Relaxed structures: P-3m1 PtTe2(0001) on Pnma IrGe(101)

4 cells of PtTe2(0001) on 2 of IrGe(101), with [1-100] along [010]; the film is strained by +3.5% and +1.4% in the plane and −3.6% along its normal. The learned potential PET-MAD placed the film on the substrate, for up to three pairs of terminations. DFT then relaxed up to 6 Å on each side of the interface, with the rest of the substrate held and the rest of the film rigid, and the same atoms of each slab alone.

The interface (24 Ge, 24 Ir, 12 Pt and 24 Te atoms), relaxed in r2SCAN+rVV10:
84
Lattice="7.1016 0 0 0 8.3684 0 0 0 40.32" pbc="T T F"
Ge 0.878 4.125 7.067
Ge 4.429 4.125 7.067
Ge 0.882 0.563 7.599
Ge 4.433 0.563 7.599
Ir 2.655 2.366 7.762
Ir 6.206 2.366 7.762
Ir 0.885 6.476 7.914
Ir 4.436 6.476 7.914
Ir 2.659 -0.001 9.407
Ir 6.21 -0.001 9.407
Ir 0.886 4.107 9.512
Ir 4.436 4.107 9.512
Ge 2.662 5.872 9.507
Ge 6.212 5.872 9.507
Ge 2.664 2.381 10.205
Ge 6.215 2.381 10.205
Ge 0.885 0.283 11.131
Ge 4.436 0.283 11.131
Ge 0.889 5.189 11.788
Ge 4.44 5.189 11.788
Ir 0.889 2.697 11.911
Ir 4.44 2.697 11.911
Ir 2.664 6.907 11.864
Ir 6.215 6.907 11.864
Ir 0.895 0.438 13.631
Ir 4.432 0.468 13.611
Ir 2.632 4.679 13.625
Ir 6.257 4.668 13.634
Ge 2.651 2.191 13.695
Ge 6.228 2.176 13.679
Ge 6.218 7.085 14.331
Ge 2.646 7.084 14.357
Ge 4.443 4.995 15.278
Ge 0.896 4.993 15.361
Ge 4.459 1.554 15.882
Ge 0.912 1.494 15.991
Ir 2.661 3.217 16.024
Ir 6.249 3.194 16.023
Ir 4.45 7.449 16.038
Ir 0.86 7.43 16.13
Ir 4.339 5.133 17.787
Ge 6.134 6.86 17.765
Ge 2.705 6.962 17.768
Ir 2.975 1.015 17.911
Ir 6.07 0.973 17.912
Ir 0.903 5.218 17.95
Ge 2.553 3.437 18.405
Ge 6.232 3.5 18.377
Te 0.957 1.38 19.65
Te 4.499 0.331 19.992
Te 4.422 4.395 20.49
Te 0.886 6.078 20.493
Pt 5.503 2.183 21.646
Pt 2.011 8.257 21.617
Pt 2.08 4.174 21.832
Pt 5.645 6.338 21.771
Te 6.646 0.134 22.897
Te 3.039 1.996 22.911
Te 6.853 4.009 23.045
Te 3.35 6.494 23.098
Te 4.443 0.009 25.461
Te 0.892 2.101 25.461
Te 4.443 4.193 25.461
Te 0.892 6.285 25.461
Pt 2.065 0.01 26.773
Pt 5.615 2.102 26.773
Pt 2.065 4.194 26.773
Pt 5.615 6.287 26.773
Te 6.792 0.01 28.085
Te 3.241 2.102 28.085
Te 6.792 4.194 28.085
Te 3.241 6.287 28.085
Te 4.383 0.001 30.663
Te 0.832 2.093 30.663
Te 4.383 4.185 30.663
Te 0.832 6.277 30.663
Pt 2.004 0.001 31.977
Pt 5.555 2.093 31.977
Pt 2.004 4.185 31.977
Pt 5.555 6.277 31.977
Te 6.725 0 33.304
Te 3.174 2.092 33.304
Te 6.725 4.184 33.304
Te 3.174 6.276 33.304

The strained slab of P-3m1 PtTe2(0001) alone (12 Pt and 24 Te atoms), relaxed in r2SCAN+rVV10:
36
Lattice="7.1016 0 0 0 8.3684 0 0 0 26.88" pbc="T T F"
Te 0.932 2.091 6.956
Te 4.482 4.183 6.956
Te 0.931 6.275 6.957
Te 4.483 8.367 6.956
Pt 5.659 2.091 8.287
Pt 2.108 4.183 8.286
Pt 5.658 6.275 8.286
Pt 2.108 8.367 8.287
Te 3.289 2.091 9.587
Te 6.84 4.183 9.587
Te 3.289 6.275 9.587
Te 6.84 8.367 9.586
Te 4.431 0 12.132
Te 0.88 2.092 12.132
Te 4.431 4.185 12.132
Te 0.88 6.277 12.132
Pt 2.053 0.002 13.444
Pt 5.604 2.094 13.444
Pt 2.053 4.186 13.444
Pt 5.604 6.278 13.444
Te 6.78 0.002 14.756
Te 3.229 2.094 14.756
Te 6.78 4.186 14.756
Te 3.229 6.278 14.756
Te 0.82 2.085 17.334
Te 4.371 4.177 17.334
Te 0.82 6.269 17.334
Te 4.371 8.361 17.334
Pt 5.543 2.085 18.648
Pt 1.992 4.177 18.648
Pt 5.543 6.269 18.648
Pt 1.992 8.361 18.648
Te 3.162 2.084 19.975
Te 6.713 4.176 19.975
Te 3.162 6.268 19.975
Te 6.713 8.36 19.975
